Relaxed structures: ZnSe0.5Te0.5/Hg0.1875Cd0.5Mg0.3125S0.5Se0.5 on InP(001)

Each layer is strained to the substrate's lattice, and an alloy is one quasirandom cell.

A superlattice of the two layers (Cd13Hg4Mg7S12Se26Te10Zn24), relaxed in r2SCAN:
96
Lattice="8.3226 0 0 0 8.3226 0 0 0 35.5204" pbc="T T T"
Zn 4.27 4.247 0.739
Zn 8.233 4.149 0.752
Zn 4.187 8.248 0.802
Zn 8.316 8.316 0.805
Te 2.085 4.16 2.198
Se 6.255 4.152 2.203
Se 2.082 8.321 2.161
Se 6.259 8.32 2.18
Zn 6.324 6.248 3.533
Zn 6.254 2.059 3.563
Zn 1.996 6.352 3.621
Zn 2.103 1.971 3.651
Se 4.205 2.026 4.992
Se 8.306 2.042 4.972
Se 8.292 6.278 5.014
Te 4.19 6.264 5.052
Zn 8.312 4.146 6.309
Zn 8.236 0.017 6.417
Zn 4.167 4.022 6.424
Zn 4.262 0.103 6.536
Se 6.285 0.049 7.94
Te 2.044 4.108 7.943
Te 6.276 4.132 7.949
Te 2.052 0.025 7.954
Zn 6.258 6.362 9.359
Zn 6.336 1.986 9.472
Zn 2.098 6.223 9.469
Zn 1.958 2.064 9.584
Se 8.274 2.038 11
Te 4.184 2.05 10.991
Te 4.209 6.274 11.004
Te 8.299 6.269 10.989
Zn 8.227 4.056 12.405
Zn 8.305 0.09 12.52
Zn 4.288 4.15 12.529
Zn 4.149 0.015 12.626
Se 2.032 0.044 13.939
Se 6.267 0.033 13.939
Te 2.048 4.126 13.917
Se 6.298 4.114 13.941
Zn 6.342 6.234 15.237
Zn 1.948 6.334 15.324
Zn 6.26 2.068 15.372
Zn 2.063 1.998 15.455
Se 4.188 2.075 16.74
Te 4.171 6.24 16.701
Se 8.279 6.331 16.747
Se 8.292 2.008 16.797
Hg 8.314 4.192 18.338
Cd 4.245 0.062 18.442
Mg 8.231 8.313 18.389
Cd 4.159 4.094 18.458
S 2.062 4.168 19.9
S 6.247 4.214 19.926
Se 2.015 8.321 19.851
S 6.317 8.256 19.909
Cd 6.281 2.077 21.305
Mg 6.199 6.236 21.328
Cd 2.038 2.13 21.408
Cd 2.114 6.199 21.446
S 4.257 6.23 22.833
Se 4.195 2.106 22.916
Se 8.23 6.295 22.907
Se 8.284 2.031 23.01
Cd 4.222 8.243 24.403
Hg 8.229 4.198 24.549
Cd 4.264 4.255 24.452
Mg 8.282 8.289 24.503
Se 2.067 0.003 25.931
Se 2.121 4.189 26.008
S 6.192 4.193 26.133
Se 6.275 8.307 26.074
Mg 6.181 2.146 27.475
Mg 6.246 6.193 27.54
Cd 2.123 2.07 27.577
Hg 2.042 6.286 27.643
Se 8.233 2.035 29.03
S 4.25 2.104 28.977
S 4.253 6.23 28.963
S 8.207 6.293 29.027
Cd 4.255 8.319 30.408
Cd 4.184 4.177 30.464
Mg 8.237 8.245 30.495
Hg 8.289 4.217 30.567
Se 2.065 8.288 31.883
S 2.123 4.197 31.964
S 6.28 8.226 31.96
S 6.18 4.237 32.059
Cd 6.229 2.037 33.35
Cd 2.105 2.113 33.417
Mg 6.173 6.268 33.436
Cd 2.156 6.212 33.531
Se 4.194 2.067 35.025
Se 8.303 2.06 34.972
Se 8.251 6.247 34.957
S 4.256 6.264 34.998
